Relaxed structures: In0.25Ga0.75P0.6875Sb0.3125/GaAs0.625Sb0.375 on GaAs0.625Sb0.375(001)

Each layer is strained to the substrate's lattice, and an alloy is one quasirandom cell.

Bulk In0.25Ga0.75P0.6875Sb0.3125, strained in its (001) plane (12 Ga, 4 In, 11 P and 5 Sb atoms), relaxed in r2SCAN+rVV10:
32
Lattice="8.235 0 0 0 8.235 0 0 0 11.3697" pbc="T T T"
Ga 4.229 3.989 0.74
Ga 8.064 4.14 0.838
Ga 4.081 0.108 0.9
In 0.021 8.217 1.02
Sb 2.067 4.121 2.208
P 6.115 4.09 2.227
P 2.189 0.02 2.329
P 6.037 0.023 2.308
Ga 6.121 2.059 3.605
Ga 6.088 6.173 3.573
Ga 2.119 6.308 3.636
Ga 2.101 1.945 3.665
P 0.001 2.012 4.807
P 0.007 6.218 4.784
P 4.102 2.036 4.992
P 4.084 6.196 4.978
In 0.17 4.108 6.221
Ga 4.005 4.122 6.214
Ga 4.108 8.222 6.327
In 0.016 0.003 6.356
Sb 6.093 4.179 7.702
P 6.058 8.185 7.664
P 2.191 0.016 7.785
P 2.216 4.088 7.763
Ga 2.142 6.159 9.034
Ga 6.119 6.352 9.092
In 6.004 1.905 9.241
Ga 2.249 2.06 9.165
Sb 0.001 6.158 10.561
Sb 0.095 2.091 10.658
Sb 4.13 6.216 10.72
P 4.031 2.004 10.802

A superlattice of the two layers (17 As, 43 Ga, 5 In, 18 P and 13 Sb atoms), relaxed in r2SCAN:
96
Lattice="8.235 0 0 0 8.235 0 0 0 34.5158" pbc="T T T"
Ga 4.272 4.025 0.731
Ga 8.077 4.107 0.703
In 8.209 0.001 0.785
Ga 4.138 0.064 0.835
Sb 2.062 4.1 2.128
P 2.153 0.017 2.173
P 6.077 0.009 2.246
P 6.168 4.097 2.182
Ga 6.128 6.175 3.538
Ga 2.101 6.314 3.545
Ga 2.092 1.919 3.584
Ga 6.142 2.052 3.553
P 0.012 2.002 4.783
P 0.027 6.219 4.773
P 4.099 2.023 4.932
P 4.08 6.201 4.91
In 0.17 4.101 6.215
Ga 4.001 4.12 6.175
Ga 4.107 8.218 6.303
In 0.022 0.002 6.356
Sb 6.081 4.176 7.705
P 6.053 8.186 7.675
P 2.201 0.017 7.791
P 2.224 4.085 7.762
Ga 2.152 6.157 9.052
Ga 6.113 6.352 9.12
Ga 2.26 2.06 9.193
In 6 1.903 9.278
Sb 0.007 6.166 10.593
Sb 0.103 2.086 10.701
Sb 4.123 6.224 10.775
P 4.028 2.001 10.869
Ga 4.224 3.996 12.185
Ga 8.069 4.146 12.249
Ga 4.063 0.106 12.374
In 0.044 8.214 12.456
Sb 2.051 4.135 13.669
P 6.133 4.096 13.654
P 6.056 0.028 13.753
P 2.173 0.022 13.862
Ga 6.141 2.072 15.05
Ga 6.12 6.175 15.026
Ga 2.074 1.991 15.181
Ga 2.099 6.279 15.18
P 4.138 2.074 16.446
P 8.198 2.052 16.374
P 8.197 6.197 16.362
P 4.145 6.177 16.454
Ga 4.148 0.008 17.73
Ga 8.185 0.018 17.673
Ga 8.218 4.109 17.672
Ga 4.123 4.123 17.752
As 2.028 0.013 19.052
As 6.19 0.016 19.123
As 2.027 4.114 19.107
As 6.198 4.113 19.131
Ga 2.041 2.036 20.512
Ga 6.184 2.048 20.543
Ga 1.971 6.207 20.461
Ga 6.252 6.196 20.49
As 0.001 2.032 21.942
As 4.107 2.016 21.935
As 0 6.216 21.943
Sb 4.105 6.201 21.992
Ga 0.001 4.121 23.269
Ga 8.234 0.013 23.427
Ga 4.11 3.987 23.38
Ga 4.113 0.111 23.532
As 2.021 0.049 24.907
As 6.208 0.048 24.907
Sb 2.02 4.086 24.913
Sb 6.208 4.085 24.913
Ga 2.054 6.285 26.346
Ga 6.176 6.286 26.355
Ga 1.944 1.966 26.466
Ga 6.285 1.963 26.474
As 0.003 2.01 27.979
Sb 4.108 2.009 27.966
Sb 0.004 6.203 27.959
Sb 4.108 6.221 27.961
Ga 8.234 4.007 29.446
Ga 0.012 0.089 29.511
Ga 4.112 4.11 29.517
Ga 4.097 0.001 29.624
As 6.21 0.028 30.918
As 2.039 4.075 30.905
As 6.188 4.078 30.884
As 2.015 0.022 30.998
Ga 6.269 6.173 32.238
Ga 6.167 2.049 32.348
Ga 1.954 6.131 32.315
Ga 2.062 2.082 32.42
As 4.155 2.029 33.82
As 8.192 2.131 33.756
As 8.188 6.094 33.751
Sb 4.15 6.182 33.774
